Relaxed structures from a DFT study of N2H4 adsorbed on Ru(0001) precovered with 6.9 Cl per nm²

They can include metastable forms and reference structures, such as a clean host or a free molecule. Learned potentials proposed many of the starting structures, and made any amorphous part.

A slab (Cl7H4N2Ru64), relaxed in rev-vdW-DF2 with the first 32 atoms held:
77
Lattice="10.8425 0 0 -5.4212 9.3898 0 0 0 22.5" pbc="T T F"
Ru 0 1.565 6
Ru 2.711 1.565 6
Ru 5.421 1.565 6
Ru 8.132 1.565 6
Ru -1.355 3.912 6
Ru 1.355 3.912 6
Ru 4.066 3.912 6
Ru 6.777 3.912 6
Ru -2.711 6.26 6
Ru 0 6.26 6
Ru 2.711 6.26 6
Ru 5.421 6.26 6
Ru -4.066 8.607 6
Ru -1.355 8.607 6
Ru 1.355 8.607 6
Ru 4.066 8.607 6
Ru 1.355 0.783 8.138
Ru 4.066 0.783 8.138
Ru 6.777 0.783 8.138
Ru 9.487 0.783 8.138
Ru 0 3.13 8.138
Ru 2.711 3.13 8.138
Ru 5.421 3.13 8.138
Ru 8.132 3.13 8.138
Ru -1.355 5.477 8.138
Ru 1.355 5.477 8.138
Ru 4.066 5.477 8.138
Ru 6.777 5.477 8.138
Ru -2.711 7.825 8.138
Ru 0 7.825 8.138
Ru 2.711 7.825 8.138
Ru 5.421 7.825 8.138
Ru 0.006 1.566 10.265
Ru 2.719 1.565 10.274
Ru 5.421 1.572 10.272
Ru 8.134 1.563 10.27
Ru -1.343 3.91 10.263
Ru 1.356 3.908 10.264
Ru 4.082 3.909 10.268
Ru 6.771 3.909 10.279
Ru -2.715 6.263 10.267
Ru 0.003 6.265 10.258
Ru 2.721 6.252 10.262
Ru 5.419 6.267 10.279
Ru -4.067 8.603 10.283
Ru -1.347 8.608 10.277
Ru 1.347 8.604 10.273
Ru 4.081 8.604 10.271
Ru 1.327 0.811 12.33
Ru 4.065 0.756 12.327
Ru 6.784 0.765 12.317
Ru 9.474 0.78 12.317
Ru 0.011 3.103 12.327
Ru 2.726 3.175 12.329
Ru 8.151 3.159 12.308
Ru -1.371 5.464 12.297
Ru 1.32 5.505 12.295
Ru 4.05 5.452 12.336
Ru 6.784 5.474 12.323
Ru -0.006 7.785 12.339
Ru 2.728 7.836 12.294
Ru -2.685 7.858 12.327
Ru 5.441 3.088 12.353
Ru 5.435 7.8 12.361
Cl -2.615 4.707 14.258
Cl 2.681 9.379 14.261
Cl 0.411 1.899 14.405
N 2.925 3.754 14.429
N 3.689 5.004 14.43
Cl -1.961 8.996 14.378
Cl 0.758 6.434 14.456
Cl 5.685 2.643 14.69
Cl 5.624 7.491 14.673
H 3.499 3.044 14.921
H 2.022 3.885 14.904
H 4.579 4.845 14.929
H 3.148 5.743 14.901

A slab (Cl7H4N2Ru64), relaxed in rev-vdW-DF2 with the first 32 atoms held:
77
Lattice="10.8425 0 0 -5.4212 9.3898 0 0 0 22.5" pbc="T T F"
Ru 0 1.565 6
Ru 2.711 1.565 6
Ru 5.421 1.565 6
Ru 8.132 1.565 6
Ru -1.355 3.912 6
Ru 1.355 3.912 6
Ru 4.066 3.912 6
Ru 6.777 3.912 6
Ru -2.711 6.26 6
Ru 0 6.26 6
Ru 2.711 6.26 6
Ru 5.421 6.26 6
Ru -4.066 8.607 6
Ru -1.355 8.607 6
Ru 1.355 8.607 6
Ru 4.066 8.607 6
Ru 1.355 0.783 8.138
Ru 4.066 0.783 8.138
Ru 6.777 0.783 8.138
Ru 9.487 0.783 8.138
Ru 0 3.13 8.138
Ru 2.711 3.13 8.138
Ru 5.421 3.13 8.138
Ru 8.132 3.13 8.138
Ru -1.355 5.477 8.138
Ru 1.355 5.477 8.138
Ru 4.066 5.477 8.138
Ru 6.777 5.477 8.138
Ru -2.711 7.825 8.138
Ru 0 7.825 8.138
Ru 2.711 7.825 8.138
Ru 5.421 7.825 8.138
Ru 0.003 1.561 10.265
Ru 2.707 1.569 10.27
Ru 5.426 1.564 10.278
Ru 8.134 1.562 10.268
Ru -1.345 3.92 10.274
Ru 1.366 3.912 10.269
Ru 4.076 3.9 10.261
Ru 6.77 3.908 10.273
Ru -2.711 6.253 10.272
Ru -0.003 6.253 10.272
Ru 2.709 6.259 10.272
Ru 5.424 6.254 10.27
Ru -4.065 8.61 10.273
Ru -1.354 8.605 10.272
Ru 1.363 8.6 10.266
Ru 4.071 8.601 10.264
Ru 6.765 0.732 12.319
Ru 1.378 0.783 12.325
Ru 4.028 0.79 12.321
Ru 9.494 0.793 12.315
Ru 0.003 3.111 12.308
Ru 5.466 3.113 12.341
Ru 8.151 3.126 12.313
Ru 2.728 3.16 12.335
Ru 4.051 5.43 12.325
Ru -1.375 5.504 12.335
Ru 1.306 5.486 12.327
Ru 6.785 5.48 12.319
Ru -2.725 7.803 12.321
Ru 0.021 7.848 12.313
Ru 2.752 7.832 12.332
Ru 5.39 7.829 12.326
Cl -1.278 2.365 14.273
Cl -2.812 6.192 14.3
Cl 2.577 0.448 14.389
N 3.034 3.642 14.421
N 3.724 4.933 14.417
Cl 4.141 8.031 14.408
Cl 0.586 9.022 14.364
Cl 0.704 5.526 14.645
Cl 6.051 3.046 14.659
H 3.637 2.952 14.895
H 2.135 3.769 14.916
H 4.624 4.807 14.909
H 3.125 5.627 14.892

A slab (Cl7H4N2Ru64), relaxed in rev-vdW-DF2 with the first 32 atoms held:
77
Lattice="10.8425 0 0 -5.4212 9.3898 0 0 0 22.5" pbc="T T F"
Ru 0 1.565 6
Ru 2.711 1.565 6
Ru 5.421 1.565 6
Ru 8.132 1.565 6
Ru -1.355 3.912 6
Ru 1.355 3.912 6
Ru 4.066 3.912 6
Ru 6.777 3.912 6
Ru -2.711 6.26 6
Ru 0 6.26 6
Ru 2.711 6.26 6
Ru 5.421 6.26 6
Ru -4.066 8.607 6
Ru -1.355 8.607 6
Ru 1.355 8.607 6
Ru 4.066 8.607 6
Ru 1.355 0.783 8.138
Ru 4.066 0.783 8.138
Ru 6.777 0.783 8.138
Ru 9.487 0.783 8.138
Ru 0 3.13 8.138
Ru 2.711 3.13 8.138
Ru 5.421 3.13 8.138
Ru 8.132 3.13 8.138
Ru -1.355 5.477 8.138
Ru 1.355 5.477 8.138
Ru 4.066 5.477 8.138
Ru 6.777 5.477 8.138
Ru -2.711 7.825 8.138
Ru 0 7.825 8.138
Ru 2.711 7.825 8.138
Ru 5.421 7.825 8.138
Ru 0.008 1.564 10.264
Ru 2.717 1.566 10.27
Ru 5.422 1.573 10.273
Ru 8.135 1.565 10.268
Ru -1.344 3.909 10.266
Ru 1.356 3.914 10.272
Ru 4.082 3.909 10.261
Ru 6.78 3.908 10.278
Ru -2.708 6.26 10.272
Ru 0.005 6.265 10.272
Ru 2.716 6.251 10.269
Ru 5.416 6.261 10.27
Ru -4.067 8.605 10.273
Ru -1.349 8.611 10.271
Ru 1.354 8.595 10.274
Ru 4.071 8.607 10.265
Ru 1.336 0.807 12.326
Ru 4.068 0.774 12.319
Ru 6.79 0.768 12.313
Ru 9.482 0.771 12.315
Ru 0.015 3.091 12.332
Ru 5.459 3.099 12.341
Ru 2.745 3.166 12.325
Ru 8.17 3.165 12.319
Ru -1.365 5.447 12.313
Ru 4.049 5.447 12.335
Ru 1.323 5.515 12.327
Ru 6.752 5.506 12.321
Ru -2.698 7.848 12.321
Ru -0.033 7.829 12.334
Ru 2.729 7.832 12.308
Ru 5.432 7.805 12.325
Cl -1.342 8.727 14.3
Cl 2.735 9.312 14.273
Cl 0.538 1.788 14.408
N 3.015 3.697 14.417
Cl -2.096 4.369 14.364
N 3.784 4.942 14.421
Cl 6.323 6.932 14.388
Cl 0.988 6.009 14.647
Cl 5.812 2.628 14.658
H 3.578 2.98 14.905
H 2.116 3.865 14.895
H 4.683 4.768 14.898
H 3.22 5.655 14.914

A slab (Cl7H4N2Ru64), relaxed in rev-vdW-DF2 with the first 32 atoms held:
77
Lattice="10.8425 0 0 -5.4212 9.3898 0 0 0 22.5" pbc="T T F"
Ru 0 1.565 6
Ru 2.711 1.565 6
Ru 5.421 1.565 6
Ru 8.132 1.565 6
Ru -1.355 3.912 6
Ru 1.355 3.912 6
Ru 4.066 3.912 6
Ru 6.777 3.912 6
Ru -2.711 6.26 6
Ru 0 6.26 6
Ru 2.711 6.26 6
Ru 5.421 6.26 6
Ru -4.066 8.607 6
Ru -1.355 8.607 6
Ru 1.355 8.607 6
Ru 4.066 8.607 6
Ru 1.355 0.783 8.138
Ru 4.066 0.783 8.138
Ru 6.777 0.783 8.138
Ru 9.487 0.783 8.138
Ru 0 3.13 8.138
Ru 2.711 3.13 8.138
Ru 5.421 3.13 8.138
Ru 8.132 3.13 8.138
Ru -1.355 5.477 8.138
Ru 1.355 5.477 8.138
Ru 4.066 5.477 8.138
Ru 6.777 5.477 8.138
Ru -2.711 7.825 8.138
Ru 0 7.825 8.138
Ru 2.711 7.825 8.138
Ru 5.421 7.825 8.138
Ru 0.011 1.551 10.275
Ru 2.703 1.565 10.276
Ru 5.42 1.573 10.276
Ru 8.135 1.561 10.271
Ru -1.359 3.918 10.273
Ru 1.366 3.909 10.264
Ru 4.08 3.902 10.269
Ru 6.775 3.906 10.27
Ru -2.704 6.248 10.275
Ru -0.004 6.258 10.256
Ru 2.717 6.263 10.271
Ru 5.42 6.256 10.267
Ru -4.065 8.615 10.281
Ru -1.358 8.608 10.265
Ru 1.369 8.596 10.269
Ru 4.066 8.601 10.278
Ru 4.073 0.78 12.315
Ru 6.756 0.757 12.308
Ru 9.491 0.794 12.32
Ru -0.006 3.11 12.295
Ru 5.47 3.138 12.348
Ru 8.15 3.128 12.324
Ru 2.728 3.161 12.338
Ru 4.037 5.446 12.333
Ru -1.317 5.494 12.337
Ru 1.307 5.5 12.298
Ru 6.786 5.488 12.313
Ru -2.724 7.798 12.314
Ru -0.008 7.848 12.302
Ru 5.434 7.814 12.329
Ru 1.386 0.795 12.368
Ru 2.739 7.831 12.351
Cl -0.056 9.339 14.248
Cl 9.466 2.324 14.257
Cl -4.017 6.959 14.269
N 2.938 3.727 14.433
N 3.65 5.006 14.42
Cl 0.071 5.513 14.412
Cl 1.672 0.879 14.69
Cl 6.007 3.179 14.677
Cl 3.08 8.025 14.672
H 3.515 3.034 14.932
H 2.032 3.829 14.91
H 4.548 4.862 14.915
H 3.104 5.763 14.871
